Relaxed structures from a DFT study of an O vacancy near the interface of amorphous ZrO2 on amorphous SiO2

They can include metastable forms and reference structures, such as a clean host or a free molecule. Learned potentials proposed many of the starting structures, and made any amorphous part.

A reaction's end (HO149Si35Zr40, charge +1), relaxed in r2SCAN:
225
Lattice="11 0 0 0 11 0 0 0 24.5741" pbc="T T T"
O 7.037 3.714 0.095
Zr 8.047 7.369 0.084
Si 8.001 2.395 0.2
Zr 3.276 10.77 0.248
O 0.765 8.689 0.478
O 1.224 3.302 0.554
O 7.047 1.268 0.943
Zr 4.335 7.582 0.926
O 9.314 2.828 1.089
Zr 10.625 4.668 1.157
O 6.251 7.988 1.245
O 1.585 0.292 1.293
Zr 10.781 10.333 1.267
O 9.039 8.739 1.377
O 8.725 5.869 1.468
Zr 7.257 10.091 1.488
O 3.972 0.866 1.894
O 9.062 0.154 2.015
O 3.325 9.225 1.967
Zr 2.255 2.16 2.089
O 0.628 5.946 2.322
O 4.191 3.344 2.512
O 3.45 6.673 2.524
Zr 5.684 1.945 2.738
O 0.241 1.644 3
O 7.395 3.025 3.006
O 0.209 9.142 2.971
O 5.825 10.778 2.963
Zr 9.274 1.927 3.128
O 9.817 4.179 3.245
Zr 7.862 5.013 3.153
Zr 1.687 7.699 3.248
O 7.531 9.111 3.301
Zr 9.345 8.273 3.398
O 1.72 3.637 3.453
Zr 3.712 10.467 3.554
Zr 3.889 5.004 3.719
O 5.921 5.439 3.69
O 2.588 1.065 3.981
O 8.325 6.639 4.327
O 8.17 0.608 4.382
Zr 0.358 5.066 4.385
O 10.923 7.173 4.486
O 2.697 8.809 4.601
O 5.381 1.695 4.691
O 2.178 6.027 4.689
Zr 6.702 10.075 4.891
Zr 1.134 2.042 5.025
O 9.981 2.362 5.236
O 9.211 9.108 5.32
O 4.696 10.184 5.284
O 3.849 3.853 5.435
O 7.605 4.391 5.524
O 6.149 8.151 5.518
O 0.28 0.184 5.613
Zr 6.5 6.172 5.709
O 4.442 6.282 5.672
O 1.222 3.901 5.904
Zr 9.204 0.386 6.099
O 10.156 5.351 6.095
Zr 4.127 8.371 6.229
Zr 9.816 7.371 6.284
Zr 4.452 2.136 6.413
Zr 9.059 3.648 6.637
O 2.39 1.561 6.71
Zr 2.739 5.161 6.699
O 7.307 10.646 6.764
O 8.046 6.752 7.116
O 8.377 1.841 7.236
Zr 0.929 10.155 7.161
O 0.444 8.108 7.267
O 2.831 9.691 7.433
O 3.166 7.001 7.63
O 4.889 0.51 7.681
O 5.899 2.83 7.705
O 9.901 10.351 7.763
O 3.381 3.64 8.048
O 5.099 8.737 8.009
O 1.179 5.526 8.134
O 0.034 2.992 8.196
O 5.764 5.688 8.154
Zr 6.794 0.94 8.332
Zr 1.842 2.222 8.631
O 8.809 4.21 8.613
O 1.009 0.352 8.81
Zr 7.728 5.976 8.985
Zr 1.597 7.406 8.968
Zr 4.021 10.292 9.095
Zr 5.061 3.925 9.387
Zr 10.826 4.613 9.424
Zr 4.819 7.262 9.356
O 9.661 6.441 9.605
O 8.437 1.154 9.733
O 3.372 1.253 9.688
Zr 10.143 10.798 9.749
O 6.907 7.593 9.813
O 3.139 8.463 9.781
O 6.145 10.388 9.827
O 0.345 8.889 9.871
O 3.72 5.687 10.04
O 5.969 2.168 10.199
O 6.831 4.615 10.31
O 1.375 3.48 10.463
O 8.967 9.376 10.608
Zr 7.974 2.916 10.683
O 1.012 6.222 10.653
O 9.822 3.734 11.097
Zr 10.241 7.723 11.108
Zr 7.018 9.146 11.134
O 4 3.582 11.242
O 10.666 0.856 11.327
O 5.08 8.063 11.352
O 3.948 10.445 11.418
Zr 4.193 1.584 11.559
Zr 2.559 5.026 11.63
Zr 0.228 2.565 12.091
O 8.408 7.518 12.23
Si 4.296 9.136 12.297
H 8.743 10.975 12.343
O 2.345 1.778 12.506
O 7.81 10.794 12.545
O 7.908 2.377 12.583
O 0.235 7.726 12.793
O 5.553 1.259 12.975
O 1 4.288 13.193
O 3.418 5.897 13.196
O 3.099 8.657 13.246
O 5.677 9.487 13.195
Si 7.114 1.167 13.286
Si 8.194 7.387 13.849
Si 1.836 1.343 14.017
O 0.301 1.808 13.957
O 1.96 10.769 14.176
O 7.854 5.861 14.3
Si 0.041 7.564 14.381
Si 6.337 8.546 14.419
O 9.636 4.029 14.482
Si 0.212 4.5 14.638
Si 4.267 6.045 14.558
O 5.272 7.336 14.568
Si 2.403 9.296 14.573
O 9.487 7.947 14.678
O 5.042 4.627 14.765
O 7.423 1.024 14.851
O 0.314 6.081 14.897
O 2.788 2.106 15.054
O 1.107 8.522 15.11
Si 8.423 4.735 15.317
O 6.833 9.565 15.591
O 3.513 9.339 15.742
O 7.199 3.821 15.893
O 3.433 6.288 15.944
O 0.709 3.826 16.011
Si 7.58 10.957 16.047
Si 5.588 3.926 16.131
O 4.932 2.466 16.418
O 9.145 10.946 16.487
Si 3.389 1.994 16.553
O 9.132 5.408 16.602
O 3.103 0.511 17.094
O 0.297 1.412 17.092
Si 3.396 9.947 17.241
Si 0.894 2.927 17.333
O 6.801 0.404 17.382
O 5.069 4.837 17.386
Si 4.19 6.214 17.387
O 2.502 2.914 17.55
O 5.295 7.381 17.615
Si 9.978 0.665 17.69
O 4.764 9.865 18.014
O 2.372 9.059 18.115
Si 8.917 5.724 18.162
O 7.587 6.558 18.354
O 9.149 1.829 18.486
Si 6.166 10.412 18.475
O 3.097 6.477 18.552
O 0.169 3.483 18.679
O 10.166 6.586 18.69
O 7.04 9.065 18.721
Si 6.435 7.557 18.758
O 10.309 10.549 18.815
O 8.717 4.364 19.001
Si 2.587 7.883 19.223
Si 9.7 3.13 19.293
O 5.948 0.229 19.827
O 1.19 7.627 19.92
Si 10.656 7.236 20.074
O 5.897 7.167 20.241
Si 9.861 10.193 20.333
O 3.615 8.386 20.388
O 9.847 8.586 20.472
O 8.397 10.752 20.724
O 9.694 2.9 20.91
Si 7.009 0.532 20.981
O 7.221 2.119 21.025
O 10.483 6.148 21.273
Si 4.716 7.585 21.271
O 10.922 10.911 21.333
Si 8.373 2.884 21.855
O 3.965 6.298 21.905
O 7.816 4.351 22.231
O 6.313 0.058 22.354
O 5.392 8.55 22.415
Si 0.431 0.346 22.791
O 1.003 1.879 22.791
Si 10.689 6.582 22.822
O 1.066 7.499 22.759
O 5.194 4.216 22.878
O 2.594 4.121 22.955
Si 3.876 5.15 23.062
O 1.718 10.286 23.129
Si 6.103 9.749 23.243
O 8.553 2.078 23.268
O 9.449 7.469 23.305
Si 6.676 4.633 23.36
Si 1.977 2.818 23.707
Si 1.601 8.674 23.696
O 6.735 6.175 23.758
O 10.795 5.362 23.892
O 10.415 0.047 23.985
O 7.491 9.35 23.982
O 3.182 8.626 24.065
O 3.101 1.81 24.316
O 3.903 5.914 24.485
O 5.249 10.206 24.571

A reaction's end (HO149Si35Zr40, charge +1), relaxed in HSE06:
225
Lattice="11 0 0 0 11 0 0 0 24.5741" pbc="T T T"
O 7.033 3.712 0.099
Zr 8.047 7.385 0.111
Si 8.001 2.401 0.208
Zr 3.286 10.782 0.266
O 0.748 8.724 0.475
O 1.214 3.3 0.572
Zr 4.339 7.61 0.938
O 7.051 1.274 0.952
O 9.313 2.841 1.09
Zr 10.63 4.682 1.163
O 6.249 8.02 1.249
O 1.601 0.289 1.313
Zr 10.797 10.351 1.288
O 9.03 8.75 1.401
O 8.74 5.867 1.468
Zr 7.276 10.111 1.502
O 3.977 0.891 1.907
O 9.072 0.168 2.01
O 3.373 9.263 1.961
Zr 2.248 2.153 2.102
O 0.655 5.926 2.326
O 4.196 3.373 2.54
O 3.458 6.708 2.529
Zr 5.681 1.968 2.737
O 0.237 1.621 2.993
O 7.4 3.031 2.997
O 0.222 9.132 2.968
O 5.846 10.814 2.958
Zr 9.293 1.933 3.121
Zr 7.887 5.001 3.143
O 9.83 4.184 3.239
Zr 1.695 7.698 3.281
O 7.563 9.168 3.325
Zr 9.362 8.303 3.422
O 1.685 3.599 3.463
O 5.954 5.492 3.641
Zr 3.722 10.488 3.552
Zr 3.949 5.051 3.717
O 2.582 1.068 3.976
O 8.331 6.668 4.297
O 8.22 0.627 4.393
Zr 0.397 5.06 4.365
O 10.943 7.164 4.472
O 2.711 8.823 4.588
O 5.38 1.708 4.681
O 2.214 6.034 4.679
Zr 6.712 10.136 4.883
Zr 1.153 2.062 5.032
O 10.01 2.386 5.23
O 9.286 9.092 5.341
O 4.713 10.176 5.251
O 3.876 3.904 5.415
O 7.611 4.428 5.449
O 6.198 8.209 5.513
O 0.304 0.216 5.619
Zr 6.569 6.252 5.636
O 4.517 6.311 5.658
O 1.254 3.93 5.896
O 10.175 5.346 6.043
Zr 9.238 0.423 6.113
Zr 4.174 8.379 6.224
Zr 9.849 7.349 6.283
Zr 4.466 2.2 6.399
Zr 9.042 3.691 6.573
O 2.437 1.639 6.69
Zr 2.762 5.174 6.691
O 7.348 10.691 6.74
O 8.07 6.728 7.103
Zr 0.945 10.111 7.108
O 8.411 1.882 7.225
O 0.472 8.082 7.253
O 2.856 9.678 7.401
O 4.902 0.559 7.609
O 3.203 7.007 7.601
O 5.926 2.877 7.678
O 9.954 10.376 7.756
O 3.422 3.68 8.049
O 5.118 8.735 7.987
O 1.222 5.549 8.127
O 0.106 2.989 8.228
Zr 6.799 1.001 8.279
O 5.784 5.712 8.266
O 8.895 4.274 8.507
Zr 1.886 2.216 8.63
O 1.104 0.321 8.706
Zr 1.692 7.421 8.947
Zr 7.771 5.962 9.008
Zr 4.019 10.351 9.034
Zr 5.131 3.964 9.371
Zr 10.863 4.623 9.389
Zr 4.905 7.339 9.411
O 9.713 6.447 9.566
O 8.46 1.07 9.712
O 3.413 1.278 9.676
O 6.108 10.46 9.651
Zr 10.246 10.796 9.727
O 6.939 7.591 9.807
O 3.237 8.514 9.793
O 0.448 8.889 9.823
O 3.763 5.801 10.091
O 6.013 2.177 10.159
O 6.945 4.554 10.294
O 1.421 3.572 10.479
O 1.066 6.27 10.625
O 9.11 9.347 10.607
Zr 8.011 2.798 10.719
Zr 7.123 9.346 10.912
O 9.828 3.71 11.042
O 10.976 0.99 11.07
Zr 10.348 7.699 11.053
O 4.045 3.636 11.171
O 3.987 10.548 11.444
O 5.269 8.306 11.497
Zr 4.229 1.648 11.565
Zr 2.606 5.063 11.585
Zr 0.264 2.619 12.064
O 8.55 7.253 12.133
Si 4.277 9.266 12.369
O 7.36 10.565 12.441
O 2.406 1.893 12.521
O 8.017 2.123 12.538
O 0.249 7.685 12.787
O 5.554 1.454 12.996
O 2.985 8.65 13.142
Si 7.079 0.967 13.2
O 0.954 4.334 13.215
O 3.443 5.866 13.217
H 7.191 8.274 13.644
Si 8.322 7.217 13.694
O 5.209 9.686 13.683
O 0.315 1.788 13.891
Si 1.863 1.391 13.991
O 2.071 10.825 14.14
O 7.737 5.896 14.368
Si 0.035 7.582 14.364
O 9.592 4.125 14.494
Si 2.37 9.312 14.504
Si 4.256 5.967 14.589
O 5.339 7.223 14.637
O 9.442 7.916 14.609
Si 5.992 8.663 14.608
Si 0.188 4.547 14.655
O 7.429 0.791 14.77
O 5.018 4.555 14.804
O 0.313 6.127 14.955
O 2.754 2.156 15.079
O 1.024 8.632 15.059
Si 8.372 4.755 15.365
O 3.441 9.25 15.727
O 6.945 9.353 15.689
O 7.179 3.802 15.925
O 0.656 3.835 16.021
O 3.438 6.249 15.97
Si 7.632 10.843 16.032
Si 5.565 3.87 16.173
O 4.905 2.419 16.473
O 9.178 10.876 16.504
Si 3.35 1.969 16.564
O 9.067 5.464 16.626
O 3.041 0.469 17.043
O 0.273 1.411 17.073
Si 3.351 9.912 17.21
O 6.818 0.33 17.326
Si 0.863 2.921 17.33
O 5.054 4.797 17.418
Si 4.182 6.173 17.421
O 2.467 2.885 17.567
Si 9.984 0.644 17.695
O 5.287 7.338 17.653
O 4.757 9.862 17.917
O 2.368 9.036 18.132
Si 8.897 5.724 18.203
O 7.582 6.555 18.448
Si 6.142 10.396 18.442
O 9.133 1.803 18.471
O 3.084 6.455 18.571
O 0.143 3.459 18.682
O 10.157 6.565 18.727
Si 6.408 7.535 18.812
O 6.982 9.049 18.762
O 10.347 10.562 18.837
O 8.697 4.333 18.98
Si 2.582 7.864 19.241
Si 9.674 3.102 19.287
O 5.936 0.257 19.765
O 1.186 7.611 19.93
Si 10.651 7.237 20.1
O 5.871 7.143 20.285
Si 9.866 10.203 20.344
O 3.612 8.376 20.395
O 9.854 8.598 20.475
O 8.387 10.757 20.676
Si 6.992 0.519 20.94
O 9.658 2.881 20.902
O 7.194 2.102 21.032
O 10.476 6.167 21.308
Si 4.692 7.575 21.305
O 10.898 10.92 21.368
Si 8.345 2.87 21.859
O 3.927 6.297 21.926
O 7.795 4.338 22.228
O 6.299 0.002 22.292
O 5.372 8.526 22.451
Si 0.44 0.364 22.812
O 1.016 1.893 22.795
O 1.055 7.533 22.771
O 5.193 4.241 22.897
Si 10.689 6.608 22.853
O 2.598 4.129 22.997
Si 3.872 5.162 23.095
O 1.728 10.306 23.136
Si 6.099 9.742 23.244
O 8.536 2.076 23.273
O 9.443 7.479 23.339
Si 6.679 4.639 23.372
Si 1.975 2.824 23.732
Si 1.596 8.703 23.707
O 6.768 6.173 23.78
O 10.815 5.39 23.917
O 10.441 0.077 24.017
O 7.483 9.357 23.994
O 3.169 8.646 24.093
O 3.09 1.816 24.347
O 3.921 5.944 24.503
O 5.242 10.241 24.546

A reaction's end (HO149Si35Zr40, charge +1), relaxed in HSE06:
225
Lattice="11 0 0 0 11 0 0 0 24.5741" pbc="T T T"
O 7.028 3.701 0.101
Zr 8.033 7.374 0.107
Si 7.998 2.393 0.211
Zr 3.275 10.767 0.279
O 0.75 8.703 0.476
O 1.204 3.3 0.577
Zr 4.325 7.587 0.945
O 7.052 1.266 0.963
O 9.304 2.833 1.103
Zr 10.614 4.674 1.163
O 6.232 8.004 1.25
O 1.581 0.279 1.323
Zr 10.784 10.326 1.273
O 9.02 8.742 1.395
O 8.72 5.869 1.492
Zr 7.263 10.1 1.504
O 3.966 0.875 1.921
O 9.07 0.153 2.015
O 3.359 9.249 1.967
Zr 2.24 2.144 2.105
O 0.638 5.914 2.332
O 4.191 3.355 2.549
O 3.44 6.681 2.537
Zr 5.673 1.952 2.758
O 0.226 1.631 3.018
O 7.388 3.023 3.018
O 0.205 9.112 2.964
O 5.832 10.797 2.973
Zr 9.274 1.92 3.126
O 9.814 4.174 3.249
Zr 7.873 4.999 3.169
Zr 1.676 7.679 3.278
O 7.539 9.138 3.317
Zr 9.341 8.282 3.41
O 1.697 3.6 3.47
Zr 3.71 10.473 3.559
Zr 3.917 5.021 3.732
O 5.933 5.461 3.686
O 2.564 1.049 3.984
O 8.316 6.654 4.322
O 8.189 0.608 4.39
Zr 0.375 5.042 4.373
O 10.924 7.151 4.47
O 2.707 8.8 4.585
O 5.357 1.698 4.699
O 2.186 6.016 4.693
Zr 6.698 10.095 4.892
Zr 1.131 2.038 5.032
O 9.983 2.366 5.241
O 9.244 9.087 5.325
O 4.697 10.168 5.269
O 3.864 3.879 5.443
O 7.604 4.415 5.5
O 6.157 8.175 5.526
O 0.281 0.199 5.654
Zr 6.519 6.212 5.677
O 4.465 6.3 5.67
O 1.234 3.9 5.9
Zr 9.203 0.409 6.111
O 10.159 5.336 6.056
Zr 4.127 8.375 6.224
Zr 9.824 7.347 6.263
Zr 4.452 2.163 6.424
Zr 9.044 3.666 6.608
O 2.411 1.595 6.707
Zr 2.736 5.16 6.695
O 7.314 10.672 6.749
O 8.062 6.736 7.109
O 8.373 1.863 7.228
Zr 0.903 10.14 7.179
O 0.424 8.1 7.263
O 2.815 9.693 7.422
O 3.163 6.995 7.617
O 4.895 0.522 7.672
O 5.898 2.836 7.708
O 9.889 10.37 7.767
O 5.085 8.736 7.996
O 3.394 3.651 8.052
O 1.175 5.537 8.12
O 0.069 2.995 8.219
O 5.771 5.689 8.191
Zr 6.791 0.953 8.324
Zr 1.858 2.218 8.62
O 8.852 4.251 8.56
O 0.997 0.361 8.796
Zr 7.737 5.969 8.98
Zr 1.603 7.408 8.954
Zr 4.029 10.287 9.07
Zr 4.825 7.266 9.346
Zr 5.079 3.933 9.386
Zr 10.842 4.614 9.42
O 3.366 1.233 9.68
O 8.433 1.154 9.719
O 9.651 6.419 9.653
Zr 10.142 10.81 9.744
O 6.91 7.591 9.795
O 3.145 8.461 9.756
O 0.342 8.883 9.845
O 6.152 10.385 9.795
O 3.754 5.691 10.053
O 5.971 2.167 10.187
O 6.873 4.585 10.286
O 1.393 3.494 10.463
O 1.04 6.222 10.625
O 8.975 9.384 10.593
Zr 7.982 2.891 10.694
O 9.833 3.692 11.064
Zr 10.237 7.737 11.09
Zr 7.025 9.147 11.098
O 4.003 3.572 11.215
O 10.665 0.864 11.309
O 5.09 8.079 11.322
O 3.969 10.447 11.393
Zr 4.198 1.582 11.535
Zr 2.577 5.03 11.605
Zr 0.259 2.562 12.066
O 8.405 7.545 12.212
Si 4.312 9.145 12.278
H 8.735 10.97 12.335
O 2.362 1.77 12.499
O 7.801 10.793 12.516
O 7.888 2.369 12.577
O 0.224 7.698 12.766
O 5.545 1.25 12.954
O 0.979 4.279 13.178
O 3.415 5.882 13.185
O 3.121 8.676 13.236
O 5.696 9.474 13.171
Si 7.101 1.152 13.273
Si 8.2 7.387 13.828
O 0.309 1.811 13.924
Si 1.835 1.334 14.003
O 1.932 10.759 14.156
O 7.871 5.859 14.27
Si 0.04 7.549 14.355
Si 6.343 8.534 14.399
O 9.625 4.022 14.503
Si 4.266 6.042 14.544
O 5.272 7.331 14.544
Si 0.202 4.487 14.628
Si 2.4 9.298 14.558
O 9.492 7.948 14.651
O 7.425 0.998 14.831
O 5.036 4.627 14.758
O 0.301 6.069 14.88
O 2.782 2.074 15.057
O 1.114 8.501 15.073
Si 8.415 4.748 15.316
O 6.84 9.548 15.571
O 3.484 9.358 15.746
O 7.187 3.836 15.883
O 3.445 6.295 15.934
O 0.705 3.822 16.003
Si 7.576 10.94 16.034
Si 5.579 3.928 16.124
O 4.918 2.472 16.409
O 9.132 10.938 16.498
Si 3.381 1.989 16.555
O 9.095 5.445 16.601
O 3.108 0.516 17.121
O 0.281 1.414 17.078
Si 0.883 2.923 17.324
Si 3.381 9.948 17.251
O 6.777 0.384 17.354
O 5.06 4.833 17.377
Si 4.196 6.215 17.378
O 2.489 2.911 17.542
O 5.31 7.366 17.615
Si 9.974 0.663 17.69
O 4.752 9.847 18.019
O 2.362 9.06 18.128
Si 8.907 5.725 18.171
O 7.587 6.553 18.411
O 9.145 1.82 18.486
O 3.104 6.486 18.538
Si 6.155 10.403 18.462
O 0.163 3.47 18.674
O 10.158 6.574 18.709
O 7.029 9.062 18.718
Si 6.429 7.556 18.773
O 10.33 10.563 18.82
O 8.715 4.35 18.979
Si 2.584 7.877 19.225
Si 9.694 3.122 19.289
O 5.962 0.236 19.805
O 1.194 7.591 19.916
Si 10.656 7.232 20.085
O 5.881 7.182 20.252
Si 9.88 10.202 20.335
O 3.599 8.376 20.4
O 9.873 8.598 20.47
O 8.411 10.753 20.709
O 9.679 2.903 20.907
Si 7.019 0.518 20.967
O 7.22 2.103 21.039
O 10.471 6.165 21.298
Si 4.702 7.583 21.284
O 10.928 10.916 21.35
Si 8.366 2.877 21.863
O 3.959 6.292 21.915
O 7.804 4.339 22.237
O 6.325 0.021 22.327
O 5.374 8.538 22.436
Si 0.447 0.352 22.804
O 1.021 1.883 22.804
Si 10.677 6.602 22.845
O 1.049 7.521 22.77
O 5.193 4.224 22.894
O 2.601 4.121 22.997
Si 3.878 5.155 23.082
O 1.733 10.294 23.144
Si 6.093 9.744 23.247
O 8.552 2.081 23.28
O 9.431 7.471 23.336
Si 6.677 4.627 23.372
Si 1.974 2.821 23.74
Si 1.598 8.686 23.706
O 6.756 6.161 23.783
O 10.794 5.386 23.918
O 10.44 0.054 24.001
O 7.47 9.346 24.008
O 3.169 8.63 24.098
O 3.079 1.813 24.376
O 3.917 5.933 24.494
O 5.232 10.24 24.55
